Relaxed structures from a DFT study of interstitial H near the interface of Al2O3 on Al0.25Ga0.75N(0001)

They can include metastable forms and reference structures, such as a clean host or a free molecule. Learned potentials proposed many of the starting structures, and made any amorphous part.

A periodic cell (Al71Ga56H5N75O79, net moment 1 μB), relaxed in r2SCAN:
286
Lattice="11.4785 0 0 -0.4415 11.47 0 -0.3357 -0.4538 23.5157" pbc="T T T"
N 3.495 0.891 0.006
N 5.582 3.185 0.021
N 8.727 2.402 0.141
N 2.531 4.008 0.11
N 10.951 4.798 0.108
N 7.847 5.499 0.057
N 0.804 10.094 0.056
N 0.355 1.684 0.185
N 4.715 6.292 0.189
N 6.928 8.594 0.171
N 3.953 9.331 0.245
N 6.546 0.17 0.293
N 1.734 7.085 0.265
N 10.046 7.846 0.321
N 9.119 10.924 0.324
Al 5.185 1.464 0.704
Ga 2.179 2.187 0.704
Ga 10.478 3.01 0.743
Ga 7.354 3.724 0.676
Ga 2.568 10.627 0.747
Ga 4.324 4.467 0.754
Ga 1.221 5.26 0.798
Ga 9.574 6.004 0.804
Ga 6.542 6.766 0.769
Al 3.487 7.571 0.827
Ga 0.358 8.357 0.848
Al 5.677 9.842 0.837
Ga 10.961 11.342 0.802
Al 8.29 0.724 0.871
Ga 8.672 9.094 0.892
N 5.188 1.404 2.642
N 2.148 2.182 2.675
N 10.52 2.973 2.698
N 7.405 3.733 2.675
N 4.317 4.493 2.713
N 6.525 6.802 2.724
N 3.397 7.552 2.71
N 5.681 9.899 2.718
N 2.562 10.676 2.711
N 10.956 11.373 2.748
N 8.249 0.688 2.75
N 1.24 5.312 2.752
N 9.617 6.019 2.759
N 0.4 8.316 2.791
N 8.733 9.094 2.807
Al 6.51 0.19 3.322
Al 3.456 0.959 3.285
Ga 0.369 1.701 3.348
Ga 8.74 2.481 3.346
Ga 5.646 3.202 3.304
Ga 2.549 3.984 3.332
Ga 7.835 5.508 3.348
Ga 4.755 6.285 3.339
Ga 3.894 9.354 3.294
Ga 10.953 4.75 3.376
Al 1.685 7.052 3.37
Ga 10.075 7.812 3.38
Ga 6.961 8.581 3.393
Ga 0.818 10.122 3.398
Ga 9.168 10.893 3.388
N 6.528 0.184 5.224
N 3.432 0.951 5.182
N 3.888 9.367 5.228
N 0.318 1.719 5.312
N 8.791 2.481 5.307
N 5.657 3.232 5.261
N 2.544 3.987 5.288
N 10.933 4.707 5.338
N 7.818 5.551 5.302
N 4.799 6.318 5.299
N 1.666 7.048 5.273
N 10.047 7.845 5.331
N 7.006 8.558 5.343
N 9.181 10.837 5.341
N 0.871 10.144 5.364
Al 2.651 10.669 5.78
Ga 8.291 0.685 5.914
Ga 5.193 1.451 5.883
Ga 2.105 2.196 5.924
Al 10.512 2.958 5.948
Ga 7.425 3.741 5.908
Ga 4.323 4.512 5.878
Ga 1.225 5.265 5.948
Ga 9.611 6.029 5.914
Al 6.534 6.808 5.9
Ga 3.436 7.591 5.894
Al 8.743 9.085 5.929
Ga 5.657 9.867 5.897
Ga -0.081 -0.086 5.973
Ga 0.355 8.342 5.952
N 3.009 10.751 7.613
N 5.206 1.509 7.834
N 4.263 4.505 7.824
N 6.527 6.802 7.792
N 8.757 9.087 7.831
N 5.666 9.864 7.848
N 11.321 -0.04 7.93
N 8.261 0.725 7.874
N 2.053 2.221 7.911
N 10.502 2.903 7.862
N 7.448 3.709 7.863
N 1.25 5.234 7.928
N 9.596 5.983 7.857
N 3.426 7.646 7.854
N 0.279 8.259 7.9
H 2.049 10.446 7.961
Ga 5.645 3.271 8.436
Ga 4.746 6.305 8.405
Ga 6.985 8.6 8.445
Ga 6.493 0.206 8.484
Ga 3.458 0.999 8.495
Al 8.748 2.454 8.46
Al 2.564 3.973 8.471
Ga 10.905 4.716 8.504
Ga 7.826 5.516 8.468
Ga 1.669 7.069 8.516
Ga 10.009 7.742 8.521
Al 3.959 9.368 8.45
Ga 9.118 10.893 8.511
Al 0.321 1.673 8.552
Ga 0.506 10.015 8.712
N 8.762 2.464 10.348
N 4.746 6.282 10.328
N 3.829 9.421 10.344
N 5.589 3.273 10.375
N 2.639 3.973 10.386
N 7.788 5.531 10.42
N 6.916 8.692 10.382
N 6.434 0.205 10.45
N 3.347 0.882 10.459
N 0.282 1.672 10.507
N 10.861 4.692 10.481
N 1.67 7.029 10.494
N 10.024 7.74 10.471
N 9.172 10.881 10.466
N 0.749 10.011 10.637
Ga 7.389 3.71 10.921
Ga 1.223 5.193 10.892
Ga 5.104 1.512 11.023
Al 10.442 2.928 11.049
Al 4.367 4.563 10.983
Ga 6.482 6.862 10.964
Ga 3.473 7.603 10.97
Ga 8.721 9.1 11.021
Al 5.572 9.912 10.987
Ga 8.242 0.689 11.07
Ga 2.067 2.221 11.063
Al 2.505 10.591 11.094
Ga 9.513 5.991 11.184
Ga 0.294 8.211 11.207
Ga -0.127 -0.168 11.263
H 8.253 0.703 12.605
O 4.73 4.763 12.745
O 1.156 4.985 12.725
O 6.584 7.34 12.732
O 5.312 9.909 12.725
O 4.723 2.019 12.844
O 7.328 3.366 12.754
O 3.862 7.482 12.774
O 9.054 8.956 12.842
O 10.395 2.969 12.876
O 2.563 10.785 12.895
O 1.859 2.416 12.989
O 8.987 6.099 13.018
O 0.21 7.859 13.093
O -0.31 10.759 13.062
Al 5.683 3.383 13.625
Al 8.142 7.637 13.567
Al 0.504 3.558 13.674
Al 5.307 8.298 13.697
Al 8.749 2.843 13.757
Al 3.983 6.034 13.796
Al 0.831 6.357 13.803
Al 4.141 10.745 13.831
Al 3.31 2.163 13.984
Al 10.552 9.182 13.987
Al 1.13 11.154 14.201
O 8.692 1.269 14.626
O -0.375 5.333 14.599
O 2.405 6.162 14.657
O 5.547 0.395 14.816
O 4.141 3.533 14.84
Al 9.325 5.695 14.803
O 6.953 8.56 14.763
O 5.09 6.774 14.918
O 4.225 9.309 14.863
O 3.107 0.675 14.985
O 9.593 7.595 14.996
O 0.452 0.801 15.095
O 6.685 2.905 15.082
O 9.02 3.943 15.062
O 0.748 9.645 15.131
O 9.466 10.184 15.156
Al 10.175 0.439 15.265
Al 7.044 1.079 15.438
O 0.863 3.352 15.406
O 7.515 5.846 15.523
Al 7.985 9.541 15.863
Al 6.499 7.227 16.012
Al 7.491 4.132 16.184
Al -0.118 4.739 16.334
Al 4.513 0.755 16.354
Al 2.356 6.352 16.425
O 7.25 11.01 16.423
Al 0.55 1.933 16.568
Al 4.343 3.862 16.583
Al 4.025 9.033 16.555
O 2.514 8.1 16.741
O 10.302 1.283 16.788
O 9.742 5.69 16.821
Al 0.989 9.111 16.781
O 0.734 6.148 16.867
Al 9.642 7.473 16.914
O 6.144 1.349 17.04
O 7.976 8.16 16.989
O 3.804 2.266 17.126
O 5.923 4.421 17.225
O 5.304 7.949 17.22
O 3.264 5.114 17.29
O 10.806 8.775 17.304
O 3.951 10.663 17.298
O -0.21 3.412 17.553
O 8.48 3.703 17.67
Al 7.15 0.301 17.942
O 1.507 1.332 18.009
Al 9.601 2.387 17.956
O 1.569 9.811 18.364
Al 9.074 5.249 18.558
O 8.477 1.113 18.66
Al 3.26 2.235 18.81
O 9.722 7.12 18.867
Al 5.065 7.584 18.942
Al 5.886 4.546 19.049
Al 10.273 9.208 18.978
Al 1.518 -0.083 19.105
O 5.895 10.71 19.093
O 2.101 3.596 19.209
Al 2.922 5.223 19.239
O 8.677 10.023 19.196
Al 4.08 10.572 19.215
O -0.635 10.922 19.183
Al 0.274 3.362 19.337
O 4.645 5.92 19.3
O 3.741 8.732 19.264
O 1.683 6.564 19.351
O 3.398 0.528 19.47
O 10.55 2.063 19.483
O 4.784 3.19 19.521
O 10.64 4.844 19.495
Al 1.944 8.367 19.523
Al 9.842 0.391 19.56
O 7.523 5.129 19.568
Al -0.183 6.575 19.69
Al 7.105 9.604 19.715
O 6.498 8.01 19.797
O 0.119 8.43 19.951
O 1.58 -0.343 21.019
O 6.71 1.99 21.207
O 0.54 3.523 21.216
O 3.037 5.044 21.166
O 3.982 10.532 21.188
O 9.289 0.524 21.287
O 2.047 8.587 21.343
O 3.399 2.207 21.421
Al 5.223 2.851 21.409
O 5.79 4.676 21.408
Al 3.181 0.379 21.543
O 8.929 3.766 21.462
Al 7.587 5.047 21.505
O 10.82 6.288 21.455
O 7.232 9.676 21.486
O 8.021 6.842 21.595
O 4.822 7.559 21.586
O 10.017 9.196 21.612
Al 0.471 9.517 21.624
Al 2.234 3.559 21.744
Al 10.587 4.465 21.707
Al 6.626 7.99 21.744
Al 8.329 2.036 21.759
Al 4.466 5.812 21.838
Al 3.67 8.922 21.895
Al 9.629 7.458 22.01
Al 8.743 10.393 22.022
H 0.006 1.204 22.679
H 6.244 -0.299 22.783
H 1.354 6.652 22.761

A periodic cell (Al71Ga56H5N75O79, charge +1), relaxed in HSE06:
286
Lattice="11.4785 0 0 -0.4415 11.47 0 -0.3357 -0.4538 23.5157" pbc="T T T"
N 3.49 0.885 0.031
N 5.583 3.178 0.032
N 8.72 2.396 0.145
N 2.529 3.994 0.132
N 10.942 4.798 0.096
N 7.84 5.494 0.07
N 0.799 10.084 0.052
N 0.362 1.683 0.223
N 4.715 6.292 0.192
N 6.922 8.591 0.185
N 3.951 9.324 0.243
N 6.543 0.157 0.306
N 1.736 7.086 0.268
N 10.039 7.844 0.326
N 9.113 10.918 0.319
Al 5.192 1.456 0.698
Ga 2.19 2.177 0.72
Ga 10.464 3.017 0.723
Ga 7.351 3.719 0.676
Ga 4.337 4.469 0.736
Ga 2.564 10.604 0.729
Ga 1.207 5.267 0.768
Ga 9.567 6.002 0.798
Ga 6.539 6.765 0.771
Al 3.489 7.57 0.834
Ga 0.352 8.349 0.843
Ga 10.951 11.323 0.782
Al 8.286 0.716 0.871
Ga 8.664 9.091 0.892
Al 5.666 9.832 0.851
N 5.199 1.392 2.643
N 10.495 2.984 2.683
N 7.396 3.727 2.684
N 4.339 4.5 2.699
N 1.22 5.324 2.728
N 6.525 6.8 2.732
N 3.398 7.552 2.727
N 5.659 9.888 2.743
N 2.549 10.639 2.691
N 10.939 11.351 2.73
N 8.249 0.68 2.755
N 2.156 2.169 2.778
N 9.609 6.013 2.759
N 0.388 8.31 2.789
N 8.722 9.087 2.813
Al 3.503 0.872 3.243
Al 6.516 0.175 3.329
Ga 0.284 1.677 3.27
Ga 8.722 2.477 3.349
Ga 5.643 3.193 3.305
Ga 2.568 4.064 3.251
Ga 4.763 6.291 3.345
Ga 3.873 9.351 3.337
Ga 10.941 4.752 3.372
Ga 7.83 5.503 3.351
Al 1.677 7.056 3.366
Ga 10.065 7.804 3.377
Ga 6.953 8.576 3.4
Ga 0.807 10.111 3.388
Ga 9.156 10.878 3.39
N 6.528 0.176 5.235
N 3.457 0.85 5.179
Ga 2.141 2.187 5.243
N 2.559 4.016 5.237
N 0.307 1.716 5.273
N 8.791 2.473 5.312
N 5.643 3.21 5.269
N 10.931 4.699 5.336
N 7.812 5.541 5.309
N 4.796 6.31 5.306
N 1.663 7.031 5.269
N 10.036 7.835 5.331
N 3.84 9.38 5.292
N 0.826 10.131 5.338
N 9.182 10.84 5.347
N 6.989 8.561 5.353
Ga 8.29 0.677 5.926
Ga 5.197 1.429 5.897
Ga 7.419 3.733 5.915
Ga 4.334 4.507 5.89
Ga 9.603 6.024 5.922
Al 6.533 6.805 5.908
Ga 3.429 7.576 5.913
Ga 0.345 8.325 5.935
Al 8.735 9.082 5.93
Ga 5.634 9.864 5.91
Al 2.552 10.615 5.918
Ga -0.084 -0.088 5.974
Al 10.506 2.96 5.954
Ga 1.215 5.256 5.95
H 1.768 2.206 7.186
N 5.141 1.446 7.846
N 4.256 4.492 7.83
N 6.53 6.804 7.795
N 8.749 9.094 7.826
N 2.559 10.614 7.819
N -0.064 -0.043 7.933
N 8.277 0.705 7.885
N 10.498 2.894 7.869
N 7.427 3.699 7.867
N 1.249 5.224 7.924
N 9.618 6.005 7.863
N 3.428 7.621 7.865
N 0.344 8.319 7.884
N 5.579 9.877 7.857
N 2.011 2.234 8.168
Ga 5.619 3.236 8.447
Ga 4.758 6.302 8.418
Ga 6.955 8.617 8.44
Ga 6.494 0.19 8.505
Al 8.734 2.45 8.467
Al 2.576 4.024 8.542
Ga 10.902 4.715 8.52
Ga 7.837 5.522 8.472
Ga 1.674 7.06 8.512
Ga 10.053 7.79 8.51
Al 3.853 9.375 8.469
Ga 9.18 10.875 8.507
Ga 3.413 0.891 8.551
Ga 0.801 10.094 8.55
Al 0.24 1.663 8.668
N 8.769 2.472 10.349
N 4.764 6.278 10.336
N 5.594 3.271 10.379
N 2.649 3.991 10.43
N 7.805 5.537 10.418
N 6.93 8.7 10.372
N 3.844 9.416 10.364
N 6.451 0.209 10.463
N 3.36 0.892 10.503
N 10.87 4.696 10.487
N 1.687 7.031 10.481
N 10.056 7.759 10.455
N 0.841 10.047 10.511
N 9.206 10.88 10.452
N 0.273 1.674 10.572
Ga 7.397 3.718 10.926
Ga 1.223 5.21 10.918
Ga 5.12 1.516 11.048
Al 4.385 4.567 11.01
Ga 6.499 6.869 10.965
Ga 3.491 7.598 10.977
Ga 8.738 9.103 11.009
Al 5.585 9.909 10.992
Ga 8.273 0.687 11.064
Ga 2.074 2.233 11.106
Al 10.434 2.942 11.086
Al 2.545 10.597 11.128
Ga -0.077 -0.199 11.223
Ga 9.53 6.013 11.182
Ga 0.332 8.254 11.156
H 8.308 0.706 12.602
O 1.149 4.996 12.738
O 6.603 7.356 12.725
O 5.323 9.911 12.73
O 7.329 3.367 12.755
O 4.743 4.767 12.766
O 3.878 7.48 12.776
O 9.073 8.955 12.827
O 4.731 2.029 12.855
O 10.388 2.993 12.898
O 2.583 10.781 12.918
O 1.871 2.438 13.013
O 9.001 6.111 13.014
O -0.245 10.716 13.01
O 0.235 7.871 13.053
Al 5.689 3.385 13.642
Al 8.159 7.647 13.566
Al 0.498 3.576 13.693
Al 5.326 8.298 13.7
Al 8.737 2.854 13.777
Al 3.996 6.045 13.808
Al 0.836 6.377 13.805
Al 4.159 10.737 13.845
Al 3.322 2.162 14.003
Al 10.574 9.184 13.965
Al 1.14 11.144 14.208
O 8.695 1.274 14.628
O -0.365 5.351 14.609
O 2.414 6.171 14.661
O 5.55 0.402 14.819
Al 9.332 5.705 14.806
O 6.973 8.563 14.758
O 4.159 3.525 14.857
O 5.111 6.786 14.917
O 4.247 9.306 14.873
O 3.109 0.676 14.998
O 9.602 7.6 14.994
O 0.447 0.794 15.082
O 6.71 2.91 15.085
O 9.027 3.958 15.071
O 0.748 9.636 15.133
O 9.481 10.193 15.126
Al 10.172 0.444 15.271
Al 7.052 1.079 15.442
O 0.844 3.352 15.419
O 7.525 5.854 15.539
Al 8.011 9.543 15.848
Al 6.515 7.241 16.013
Al 7.505 4.141 16.195
Al -0.12 4.742 16.344
Al 4.523 0.749 16.36
Al 2.36 6.345 16.432
O 7.275 11.01 16.414
Al 0.549 1.931 16.569
Al 4.355 3.855 16.6
Al 4.033 9.026 16.561
O 2.519 8.096 16.744
O 10.312 1.288 16.789
O 9.749 5.692 16.831
Al 0.99 9.101 16.782
O 0.743 6.143 16.877
Al 9.646 7.471 16.917
O 6.155 1.335 17.038
O 7.989 8.173 16.985
O 3.816 2.258 17.137
O 5.932 4.414 17.238
O 5.311 7.943 17.228
O 3.27 5.108 17.301
O 10.807 8.772 17.311
O 3.955 10.657 17.303
O -0.208 3.415 17.569
O 8.491 3.706 17.681
Al 7.164 0.287 17.935
O 1.511 1.335 18.016
Al 9.609 2.387 17.962
O 1.567 9.804 18.367
Al 9.079 5.245 18.569
O 8.487 1.104 18.655
Al 3.25 2.228 18.808
O 9.727 7.108 18.873
Al 5.065 7.582 18.949
Al 10.279 9.21 18.981
Al 1.519 -0.088 19.107
Al 5.886 4.545 19.057
O 5.901 10.704 19.09
O 2.102 3.589 19.23
Al 2.923 5.217 19.248
O 8.684 10.018 19.225
Al 4.083 10.569 19.213
O -0.633 10.922 19.189
Al 0.276 3.353 19.344
O 4.644 5.92 19.318
O 3.743 8.732 19.274
O 1.682 6.561 19.363
O 3.394 0.523 19.479
O 10.55 2.06 19.491
O 4.777 3.194 19.531
O 10.637 4.834 19.527
Al 1.945 8.364 19.525
Al 9.843 0.389 19.566
O 7.522 5.122 19.579
Al -0.182 6.574 19.698
Al 7.105 9.601 19.722
O 6.494 8.01 19.809
O 0.118 8.43 19.959
O 1.58 -0.348 21.025
O 6.702 1.989 21.217
O 0.541 3.513 21.23
O 3.036 5.035 21.183
O 3.98 10.532 21.196
O 9.284 0.524 21.293
O 2.046 8.584 21.345
O 3.401 2.196 21.44
Al 5.218 2.85 21.401
O 5.788 4.671 21.421
Al 3.179 0.372 21.537
O 8.919 3.761 21.474
Al 7.582 5.041 21.509
O 10.816 6.292 21.462
O 7.223 9.671 21.495
O 8.012 6.837 21.61
O 4.822 7.556 21.596
O 10.015 9.192 21.622
Al 0.469 9.51 21.615
Al 2.235 3.548 21.746
Al 10.579 4.466 21.68
Al 6.621 7.987 21.75
Al 8.319 2.032 21.759
Al 4.466 5.811 21.834
Al 3.67 8.918 21.888
Al 9.621 7.456 22.012
Al 8.737 10.388 22.013
H 0.038 1.213 22.718
H 6.245 -0.328 22.798
H 1.371 6.671 22.765

A periodic cell (Al71Ga56H5N75O79, charge +1), relaxed in HSE06:
286
Lattice="11.4785 0 0 -0.4415 11.47 0 -0.3357 -0.4538 23.5157" pbc="T T T"
N 3.49 0.887 0.007
N 5.571 3.179 0.047
N 8.714 2.403 0.142
N 2.527 4 0.11
N 10.946 4.798 0.101
N 7.836 5.495 0.071
N 0.796 10.094 0.084
N 0.35 1.675 0.228
N 4.706 6.289 0.203
N 6.91 8.588 0.181
N 3.945 9.325 0.248
N 6.522 0.161 0.306
N 1.735 7.075 0.272
N 10.036 7.837 0.315
N 9.112 10.922 0.349
Al 5.168 1.461 0.719
Ga 2.192 2.184 0.698
Ga 10.46 3.018 0.723
Ga 7.338 3.721 0.678
Ga 2.576 10.625 0.736
Ga 4.316 4.465 0.759
Ga 1.216 5.249 0.791
Ga 9.565 5.995 0.796
Ga 6.529 6.759 0.773
Al 3.484 7.571 0.84
Ga 0.351 8.333 0.825
Ga 10.95 11.333 0.823
Al 8.261 0.729 0.853
Ga 8.654 9.071 0.871
Al 5.659 9.834 0.852
N 8.204 0.701 2.733
N 5.157 1.396 2.67
N 2.163 2.178 2.681
N 10.493 2.99 2.683
N 7.388 3.728 2.686
N 4.309 4.491 2.725
N 6.51 6.792 2.733
N 3.391 7.56 2.732
N 5.657 9.89 2.743
N 2.567 10.67 2.703
N 1.233 5.295 2.753
N 9.602 6.014 2.758
N 0.386 8.28 2.772
N 8.704 9.061 2.789
N 10.933 11.369 2.834
Al 6.476 0.187 3.331
Al 3.438 0.934 3.33
Ga 0.376 1.778 3.271
Ga 8.721 2.484 3.343
Ga 5.631 3.196 3.315
Ga 2.552 3.983 3.341
Ga 4.745 6.28 3.349
Ga 3.874 9.358 3.343
Ga 0.864 10.054 3.318
Ga 9.056 10.864 3.292
Ga 10.94 4.759 3.376
Ga 7.822 5.502 3.351
Al 1.681 7.03 3.37
Ga 10.06 7.798 3.371
Ga 6.933 8.563 3.398
N 6.511 0.179 5.235
Ga 11.343 -0.092 5.268
N 3.392 0.895 5.253
N 0.31 1.745 5.266
N 8.783 2.473 5.307
N 5.64 3.212 5.277
N 2.537 3.971 5.297
N 10.923 4.702 5.34
N 7.809 5.543 5.309
N 4.789 6.313 5.309
N 1.658 7.037 5.273
N 10.034 7.84 5.326
N 3.83 9.388 5.297
N 0.83 10.113 5.301
N 9.111 10.823 5.278
N 6.981 8.558 5.351
Ga 8.267 0.692 5.92
Ga 5.169 1.431 5.901
Ga 7.41 3.735 5.916
Ga 4.317 4.505 5.891
Ga 9.6 6.023 5.921
Al 6.525 6.801 5.908
Ga 3.427 7.579 5.917
Ga 0.339 8.319 5.944
Al 8.725 9.071 5.924
Ga 5.627 9.867 5.911
Al 2.55 10.634 5.927
Ga 2.099 2.191 5.951
Al 10.495 2.96 5.952
Ga 1.22 5.252 5.952
H 0.242 -0.007 7.183
N 4.276 4.496 7.832
N 6.541 6.808 7.795
N 8.765 9.107 7.818
N 2.565 10.604 7.83
N 8.297 0.704 7.877
N 5.16 1.444 7.852
N 2.057 2.228 7.929
N 10.512 2.901 7.864
N 7.446 3.697 7.868
N 1.256 5.224 7.927
N 9.623 6.017 7.862
N 3.438 7.624 7.869
N 0.358 8.32 7.892
N 5.593 9.878 7.858
N -0.009 -0.045 8.16
Ga 5.633 3.236 8.443
Ga 4.766 6.299 8.418
Ga 6.967 8.617 8.44
Ga 6.503 0.194 8.506
Ga 3.399 0.922 8.527
Al 8.756 2.451 8.469
Al 2.583 3.975 8.487
Ga 10.91 4.728 8.514
Ga 7.846 5.523 8.471
Ga 1.69 7.044 8.515
Ga 10.064 7.795 8.516
Al 3.871 9.377 8.473
Ga 9.171 10.877 8.523
Al 0.352 1.759 8.637
Ga 0.874 10.036 8.633
N 8.788 2.472 10.349
N 4.78 6.281 10.335
N 5.612 3.272 10.376
N 2.662 3.982 10.396
N 7.819 5.538 10.417
N 6.953 8.703 10.371
N 3.865 9.417 10.368
N 6.471 0.21 10.464
N 3.372 0.892 10.492
N 10.881 4.704 10.481
N 1.703 7.028 10.485
N 10.072 7.764 10.459
N 9.227 10.887 10.461
N 0.315 1.705 10.551
N 0.873 10.03 10.563
Ga 7.412 3.719 10.924
Ga 1.243 5.2 10.903
Ga 5.133 1.517 11.038
Al 4.395 4.565 10.993
Ga 6.514 6.869 10.965
Ga 3.507 7.598 10.978
Ga 8.758 9.109 11.018
Al 5.607 9.91 10.992
Ga 8.288 0.693 11.071
Ga 2.105 2.241 11.107
Al 10.457 2.948 11.077
Al 2.577 10.601 11.144
Ga -0.048 -0.18 11.219
Ga 9.543 6.014 11.182
Ga 0.349 8.241 11.18
H 8.319 0.713 12.61
O 1.163 4.993 12.728
O 6.622 7.356 12.724
O 5.347 9.909 12.73
O 7.342 3.369 12.753
O 4.748 4.764 12.754
O 3.894 7.481 12.776
O 9.09 8.959 12.833
O 4.742 2.027 12.851
O 10.403 2.988 12.891
O 2.611 10.794 12.93
O 1.887 2.439 13.014
O 9.017 6.112 13.013
O -0.231 10.734 13.013
O 0.248 7.869 13.067
Al 5.7 3.386 13.635
Al 8.177 7.648 13.57
Al 0.51 3.576 13.691
Al 5.343 8.293 13.7
Al 8.751 2.851 13.771
Al 4.009 6.041 13.803
Al 0.849 6.368 13.803
Al 4.187 10.732 13.843
Al 3.336 2.164 14.003
Al 10.591 9.194 13.971
Al 1.153 11.159 14.216
O 8.702 1.274 14.631
O -0.355 5.342 14.601
O 2.426 6.168 14.655
O 5.554 0.406 14.821
Al 9.343 5.702 14.805
O 6.984 8.562 14.759
O 4.171 3.531 14.854
O 5.124 6.781 14.914
O 4.266 9.304 14.872
O 3.108 0.692 15.013
O 9.611 7.598 14.995
O 0.452 0.799 15.088
O 6.716 2.91 15.082
O 9.035 3.956 15.067
O 0.755 9.646 15.133
O 9.49 10.194 15.131
Al 10.178 0.447 15.275
Al 7.058 1.083 15.443
O 0.855 3.353 15.419
O 7.536 5.854 15.537
Al 8.018 9.545 15.85
Al 6.525 7.24 16.014
Al 7.511 4.141 16.189
Al -0.11 4.742 16.341
Al 4.524 0.754 16.362
Al 2.369 6.349 16.425
O 7.279 11.011 16.415
Al 0.556 1.934 16.572
Al 4.359 3.859 16.597
Al 4.042 9.028 16.559
O 2.527 8.101 16.735
O 10.317 1.289 16.794
O 9.759 5.689 16.826
Al 0.998 9.102 16.78
O 0.75 6.149 16.864
Al 9.653 7.469 16.914
O 6.16 1.338 17.039
O 7.997 8.173 16.986
O 3.823 2.264 17.141
O 5.938 4.418 17.232
O 5.319 7.945 17.228
O 3.274 5.112 17.298
O 10.814 8.772 17.308
O 3.961 10.659 17.304
O -0.202 3.417 17.567
O 8.495 3.707 17.678
Al 7.167 0.288 17.936
O 1.516 1.34 18.02
Al 9.612 2.388 17.963
O 1.568 9.805 18.368
Al 9.083 5.246 18.565
O 8.489 1.105 18.66
Al 3.257 2.233 18.813
O 9.728 7.105 18.868
Al 5.067 7.585 18.948
Al 5.889 4.548 19.049
Al 10.286 9.219 18.973
Al 1.523 -0.084 19.107
O 5.905 10.707 19.095
O 2.106 3.596 19.23
Al 2.926 5.225 19.244
O 8.69 10.018 19.231
Al 4.087 10.568 19.214
O -0.63 10.929 19.184
Al 0.279 3.356 19.343
O 4.65 5.922 19.309
O 3.74 8.731 19.275
O 1.681 6.567 19.358
O 3.398 0.523 19.479
O 10.551 2.064 19.492
O 4.784 3.198 19.53
O 10.64 4.837 19.521
Al 1.94 8.369 19.531
Al 9.847 0.392 19.57
O 7.524 5.122 19.579
Al -0.183 6.575 19.694
Al 7.111 9.61 19.733
O 6.489 8.021 19.816
O 0.112 8.434 19.962
O 1.58 -0.346 21.026
O 6.7 1.995 21.224
O 0.54 3.517 21.224
O 3.036 5.045 21.175
O 3.983 10.528 21.194
O 9.288 0.527 21.301
O 3.403 2.203 21.428
Al 5.216 2.856 21.402
O 5.785 4.675 21.429
O 2.038 8.589 21.354
Al 3.184 0.375 21.533
O 8.921 3.766 21.475
Al 7.58 5.043 21.507
O 10.816 6.293 21.459
O 7.236 9.672 21.507
O 8.009 6.84 21.607
O 4.816 7.554 21.6
O 10.023 9.2 21.643
Al 0.467 9.52 21.627
Al 2.236 3.556 21.735
Al 10.583 4.467 21.685
Al 6.615 7.988 21.748
Al 8.319 2.039 21.758
Al 4.462 5.81 21.847
Al 3.666 8.918 21.892
Al 9.621 7.457 22.002
Al 8.745 10.395 22.031
H 0.002 1.175 22.724
H 6.201 -0.315 22.798
H 1.378 6.638 22.768
